Relaxed structures from a DFT study of Co(CO)3(NO) adsorbed on Si(100)-(2×1), with one OH and one H on each dimer, and every OH on the same side of the row

They can include metastable forms and reference structures, such as a clean host or a free molecule. Learned potentials proposed many of the starting structures, and made any amorphous part.

A slab (C3CoH24NO8Si56), relaxed in r2SCAN+rVV10 with the first 32 atoms held:
93
Lattice="10.8715 0 0 0 10.8715 0 0 0 32" pbc="T T F"
H 0.806 0.806 5.006
H 6.239 0.804 5
H 1.912 1.912 5.006
H 7.35 1.914 5
H 3.524 3.524 5.006
H 8.957 3.522 5
H 4.63 4.63 5.006
H 10.068 4.632 5
H 0.804 6.239 5
H 6.242 6.242 5.006
H 7.348 7.348 5.006
H 1.914 7.35 5
H 3.522 8.957 5
H 8.959 8.959 5.006
H 4.632 10.068 5
H 10.066 10.066 5.006
Si 0 0 5.928
Si 5.436 0 5.928
Si 2.718 2.718 5.928
Si 8.154 2.718 5.928
Si 0 5.436 5.928
Si 5.436 5.436 5.928
Si 2.718 8.154 5.928
Si 8.154 8.154 5.928
Si 4.077 1.359 7.287
Si 9.513 1.359 7.287
Si 1.359 4.077 7.287
Si 6.795 4.077 7.287
Si 4.077 6.795 7.287
Si 9.513 6.795 7.287
Si 1.359 9.513 7.287
Si 6.795 9.513 7.287
Si 8.13 0.022 8.645
Si 5.452 2.69 8.643
Si 10.85 2.743 8.643
Si 8.182 5.42 8.644
Si 2.694 5.457 8.644
Si 0.015 8.127 8.643
Si 5.415 8.178 8.643
Si 2.744 10.857 8.644
Si 1.368 1.372 9.923
Si 4.066 4.066 9.921
Si 6.804 6.805 9.921
Si 9.501 9.502 9.924
Si 6.789 1.355 10.081
Si 9.519 4.082 10.08
Si 1.352 6.789 10.078
Si 4.086 9.522 10.078
Si 5.465 5.406 11.206
Si 0.026 10.846 11.208
Si 2.71 2.728 11.276
Si 8.142 8.161 11.275
Si 8.158 2.715 11.461
Si 0.006 5.429 11.497
Si 2.723 8.153 11.45
Si 5.442 10.869 11.499
Si 4.157 6.701 12.642
Si 9.598 1.266 12.656
Si 4.008 1.43 12.741
Si 6.733 4.134 12.723
Si 9.442 6.859 12.735
Si 1.308 9.576 12.714
Si 1.422 4.015 12.795
Si 6.855 9.449 12.795
Si 2.215 0.495 13.945
Si 0.469 2.174 13.945
Si 4.937 3.227 13.945
Si 7.642 5.935 13.938
Si 5.89 7.607 13.936
Si 10.378 8.662 13.916
Si 3.253 4.97 13.956
Si 8.689 10.396 13.955
H 2.572 0.118 15.345
H 5.317 2.868 15.346
H 7.986 5.564 15.348
H 10.763 8.296 15.311
O 5.224 7.846 15.448
O 8.335 0.021 15.502
O 10.723 2.434 15.472
O 2.897 5.516 15.485
H 8.87 0.762 15.809
H 3.484 6.224 15.782
H 0.131 3.235 15.926
H 5.809 8.203 16.124
O 10.84 5.29 16.392
C 10.581 6.119 17.134
O 7.576 8.297 17.264
C 8.586 7.942 17.665
O 1.069 9.587 17.747
C 0.364 8.716 17.953
Co 10.129 7.361 18.325
N 10.118 6.867 19.886
O 10.112 6.511 20.98

A slab (C3CoH24NO8Si56), relaxed in r2SCAN+rVV10 with the first 32 atoms held:
93
Lattice="10.8715 0 0 0 10.8715 0 0 0 32" pbc="T T F"
H 0.806 0.806 5.006
H 6.239 0.804 5
H 1.912 1.912 5.006
H 7.35 1.914 5
H 3.524 3.524 5.006
H 8.957 3.522 5
H 4.63 4.63 5.006
H 10.068 4.632 5
H 0.804 6.239 5
H 6.242 6.242 5.006
H 7.348 7.348 5.006
H 1.914 7.35 5
H 3.522 8.957 5
H 8.959 8.959 5.006
H 4.632 10.068 5
H 10.066 10.066 5.006
Si 0 0 5.928
Si 5.436 0 5.928
Si 2.718 2.718 5.928
Si 8.154 2.718 5.928
Si 0 5.436 5.928
Si 5.436 5.436 5.928
Si 2.718 8.154 5.928
Si 8.154 8.154 5.928
Si 4.077 1.359 7.287
Si 9.513 1.359 7.287
Si 1.359 4.077 7.287
Si 6.795 4.077 7.287
Si 4.077 6.795 7.287
Si 9.513 6.795 7.287
Si 1.359 9.513 7.287
Si 6.795 9.513 7.287
Si 8.132 0.024 8.644
Si 5.465 2.697 8.643
Si 10.847 2.741 8.643
Si 8.17 5.413 8.645
Si 2.696 5.46 8.642
Si 0.022 8.139 8.646
Si 5.414 8.175 8.645
Si 2.739 10.844 8.642
Si 1.351 1.349 9.916
Si 4.086 4.084 9.915
Si 6.787 6.791 9.93
Si 9.511 9.52 9.928
Si 6.803 1.363 10.083
Si 9.505 4.074 10.08
Si 1.361 6.799 10.075
Si 4.078 9.509 10.08
Si 2.744 2.693 11.206
Si 8.168 8.137 11.238
Si 10.867 0.005 11.26
Si 5.433 5.432 11.262
Si 8.161 2.715 11.498
Si 10.87 5.436 11.46
Si 2.725 8.146 11.482
Si 5.448 10.867 11.469
Si 4.021 1.422 12.713
Si 1.44 3.986 12.651
Si 6.727 4.146 12.743
Si 9.45 6.854 12.733
Si 6.872 9.43 12.707
Si 1.291 9.575 12.72
Si 9.586 1.294 12.775
Si 4.14 6.722 12.76
Si 2.225 0.498 13.913
Si 0.539 2.239 13.948
Si 4.926 3.215 13.941
Si 3.183 4.897 13.928
Si 10.378 8.65 13.943
Si 7.651 5.944 13.952
Si 5.939 7.664 13.963
Si 8.645 10.343 13.958
H 2.62 0.11 15.297
H 5.27 2.842 15.35
H 10.747 8.279 15.343
O 2.523 5.171 15.437
H 8.024 5.576 15.352
O 0.171 2.751 15.49
O 5.452 8.093 15.492
O 8.068 10.661 15.488
H 0.678 3.523 15.772
H 5.925 8.824 15.904
H 8.667 0.245 16.087
H 3.097 5.534 16.119
O 0.186 0.092 17.059
O 4.961 10.657 17.258
N 1.134 0.477 17.587
C 4.009 0.259 17.673
O 3.104 3.848 18.124
C 2.875 2.731 18.194
Co 2.512 0.991 18.307
C 2.651 0.689 20.059
O 2.72 0.481 21.178

A slab (C3CoH24NO8Si56), relaxed in r2SCAN+rVV10 with the first 32 atoms held:
93
Lattice="10.8715 0 0 0 10.8715 0 0 0 32" pbc="T T F"
H 0.806 0.806 5.006
H 6.239 0.804 5
H 1.912 1.912 5.006
H 7.35 1.914 5
H 3.524 3.524 5.006
H 8.957 3.522 5
H 4.63 4.63 5.006
H 10.068 4.632 5
H 0.804 6.239 5
H 6.242 6.242 5.006
H 7.348 7.348 5.006
H 1.914 7.35 5
H 3.522 8.957 5
H 8.959 8.959 5.006
H 4.632 10.068 5
H 10.066 10.066 5.006
Si 0 0 5.928
Si 5.436 0 5.928
Si 2.718 2.718 5.928
Si 8.154 2.718 5.928
Si 0 5.436 5.928
Si 5.436 5.436 5.928
Si 2.718 8.154 5.928
Si 8.154 8.154 5.928
Si 4.077 1.359 7.287
Si 9.513 1.359 7.287
Si 1.359 4.077 7.287
Si 6.795 4.077 7.287
Si 4.077 6.795 7.287
Si 9.513 6.795 7.287
Si 1.359 9.513 7.287
Si 6.795 9.513 7.287
Si 8.132 0.025 8.643
Si 5.463 2.702 8.644
Si 10.848 2.739 8.644
Si 8.169 5.409 8.643
Si 2.697 5.46 8.643
Si 0.027 8.138 8.644
Si 5.412 8.175 8.645
Si 2.735 10.844 8.644
Si 1.348 1.348 9.923
Si 4.085 4.086 9.922
Si 6.783 6.784 9.923
Si 9.521 9.525 9.921
Si 6.799 1.363 10.08
Si 9.506 4.071 10.078
Si 1.369 6.804 10.078
Si 4.071 9.508 10.082
Si 2.745 2.689 11.21
Si 8.179 8.128 11.206
Si 10.864 0.007 11.275
Si 5.424 5.443 11.274
Si 8.158 2.711 11.494
Si 0.006 5.435 11.451
Si 2.725 8.15 11.501
Si 5.439 10.868 11.462
Si 1.438 3.983 12.648
Si 4.015 1.416 12.727
Si 6.726 4.142 12.734
Si 9.461 6.859 12.71
Si 6.878 9.417 12.656
Si 1.291 9.584 12.742
Si 9.572 1.294 12.79
Si 4.138 6.729 12.796
Si 2.216 0.511 13.948
Si 4.929 3.217 13.941
Si 3.174 4.888 13.941
Si 7.666 5.942 13.917
Si 10.367 8.65 13.942
Si 8.619 10.327 13.944
Si 0.525 2.249 13.953
Si 5.973 7.673 13.956
H 2.594 0.151 15.348
H 5.281 2.846 15.348
H 8.057 5.575 15.31
H 10.722 8.271 15.343
O 0.141 2.786 15.48
O 2.512 5.13 15.453
O 5.618 8.169 15.503
O 7.989 10.582 15.466
H 0.727 3.485 15.798
H 6.147 8.917 15.807
H 8.308 0.469 15.964
H 3.105 5.472 16.13
O 8.113 2.41 16.764
C 7.891 3.373 17.337
O 4.848 5.529 17.293
C 5.9 5.271 17.658
O 9.37 6.941 17.798
N 8.628 6.088 18.001
Co 7.539 4.88 18.213
C 7.267 4.304 19.882
O 7.103 3.949 20.953

A slab (C3CoH24NO8Si56), relaxed in r2SCAN+rVV10 with the first 32 atoms held:
93
Lattice="10.8715 0 0 0 10.8715 0 0 0 32" pbc="T T F"
H 0.806 0.806 5.006
H 6.239 0.804 5
H 1.912 1.912 5.006
H 7.35 1.914 5
H 3.524 3.524 5.006
H 8.957 3.522 5
H 4.63 4.63 5.006
H 10.068 4.632 5
H 0.804 6.239 5
H 6.242 6.242 5.006
H 7.348 7.348 5.006
H 1.914 7.35 5
H 3.522 8.957 5
H 8.959 8.959 5.006
H 4.632 10.068 5
H 10.066 10.066 5.006
Si 0 0 5.928
Si 5.436 0 5.928
Si 2.718 2.718 5.928
Si 8.154 2.718 5.928
Si 0 5.436 5.928
Si 5.436 5.436 5.928
Si 2.718 8.154 5.928
Si 8.154 8.154 5.928
Si 4.077 1.359 7.287
Si 9.513 1.359 7.287
Si 1.359 4.077 7.287
Si 6.795 4.077 7.287
Si 4.077 6.795 7.287
Si 9.513 6.795 7.287
Si 1.359 9.513 7.287
Si 6.795 9.513 7.287
Si 8.133 0.025 8.642
Si 5.461 2.706 8.645
Si 10.847 2.739 8.643
Si 8.166 5.411 8.645
Si 2.698 5.461 8.645
Si 0.031 8.136 8.643
Si 5.41 8.174 8.645
Si 2.736 10.841 8.643
Si 1.349 1.345 9.916
Si 4.087 4.093 9.928
Si 6.776 6.782 9.929
Si 9.524 9.522 9.915
Si 6.798 1.366 10.076
Si 9.506 4.074 10.076
Si 1.373 6.806 10.083
Si 4.068 9.501 10.084
Si 2.743 2.687 11.201
Si 8.183 8.127 11.2
Si 10.869 0 11.268
Si 5.419 5.449 11.297
Si 0.006 5.438 11.449
Si 8.154 2.716 11.489
Si 2.728 8.146 11.519
Si 5.435 10.869 11.453
Si 1.437 3.981 12.638
Si 6.877 9.419 12.64
Si 4.014 1.417 12.715
Si 6.731 4.144 12.746
Si 9.457 6.856 12.709
Si 9.572 1.294 12.767
Si 4.136 6.729 12.84
Si 1.292 9.586 12.75
Si 2.215 0.523 13.94
Si 0.517 2.247 13.937
Si 4.938 3.2 13.943
Si 7.679 5.935 13.94
Si 10.358 8.653 13.936
Si 8.618 10.332 13.92
Si 3.172 4.854 13.953
Si 6.001 7.68 13.961
H 2.592 0.2 15.347
H 5.281 2.811 15.344
H 8.087 5.585 15.332
H 10.676 8.281 15.347
O 7.971 10.603 15.442
O 0.109 2.752 15.466
O 2.462 5.01 15.46
O 5.711 8.239 15.506
H 0.677 3.458 15.801
O 2.634 8.321 15.798
H 6.28 8.979 15.758
H 8.495 0.258 16.052
H 2.979 5.387 16.185
C 3.057 7.794 16.716
O 5.864 5.316 17.099
C 5.016 5.965 17.503
Co 3.676 6.94 18.157
C 4.588 8.256 18.946
N 2.566 6.151 19.068
O 5.173 9.098 19.445
O 1.784 5.587 19.697

A slab (C3CoH24NO8Si56), relaxed in r2SCAN+rVV10 with the first 32 atoms held:
93
Lattice="10.8715 0 0 0 10.8715 0 0 0 32" pbc="T T F"
H 0.806 0.806 5.006
H 6.239 0.804 5
H 1.912 1.912 5.006
H 7.35 1.914 5
H 3.524 3.524 5.006
H 8.957 3.522 5
H 4.63 4.63 5.006
H 10.068 4.632 5
H 0.804 6.239 5
H 6.242 6.242 5.006
H 7.348 7.348 5.006
H 1.914 7.35 5
H 3.522 8.957 5
H 8.959 8.959 5.006
H 4.632 10.068 5
H 10.066 10.066 5.006
Si 0 0 5.928
Si 5.436 0 5.928
Si 2.718 2.718 5.928
Si 8.154 2.718 5.928
Si 0 5.436 5.928
Si 5.436 5.436 5.928
Si 2.718 8.154 5.928
Si 8.154 8.154 5.928
Si 4.077 1.359 7.287
Si 9.513 1.359 7.287
Si 1.359 4.077 7.287
Si 6.795 4.077 7.287
Si 4.077 6.795 7.287
Si 9.513 6.795 7.287
Si 1.359 9.513 7.287
Si 6.795 9.513 7.287
Si 2.726 0.004 8.641
Si 8.134 0.024 8.642
Si 5.462 2.692 8.64
Si 8.178 5.413 8.649
Si 2.689 5.459 8.644
Si 0.015 8.135 8.646
Si 5.422 8.154 8.632
Si 10.857 2.74 8.656
Si 4.074 4.068 9.909
Si 6.793 6.779 9.941
Si 9.508 9.518 9.93
Si 1.371 1.385 9.971
Si 4.067 9.503 10.01
Si 6.808 1.368 10.077
Si 9.52 4.082 10.088
Si 1.342 6.788 10.079
Si 5.412 5.405 11.246
Si 10.859 0.013 11.259
Si 2.765 2.746 11.303
Si 8.164 8.137 11.251
Si 2.704 8.186 11.416
Si 5.459 10.803 11.391
Si 8.166 2.729 11.494
Si 0.005 5.424 11.508
Si 4.151 6.793 12.637
Si 4.036 1.288 12.657
Si 6.728 4.167 12.749
Si 6.874 9.45 12.713
Si 1.261 9.556 12.714
Si 9.59 1.308 12.771
Si 1.454 4.021 12.799
Si 9.432 6.854 12.757
Si 2.233 0.443 13.917
Si 5.885 7.694 13.932
Si 0.556 2.179 13.996
Si 5.334 2.711 13.967
Si 7.604 5.991 13.974
Si 10.348 8.656 13.963
Si 8.652 10.368 13.969
Si 2.827 5.5 14.06
O 1.805 6.465 14.91
N 4.14 3.413 15.102
O 3.866 4.811 15.21
H 2.614 0.082 15.315
H 3.265 2.917 15.266
H 7.957 5.674 15.384
O 5.235 8.028 15.411
H 10.69 8.348 15.379
H 2.208 7.125 15.485
O 0.344 2.476 15.603
O 8.261 10.649 15.553
H 7.629 0.482 15.744
H 10.348 2.776 15.896
O 8.415 3.096 15.921
H 5.555 8.78 15.922
C 7.273 2.917 16.007
Co 5.606 2.526 16.19
C 5.227 0.843 16.484
O 5.109 10.595 16.738
C 5.285 3.27 17.767
O 5.075 3.771 18.77
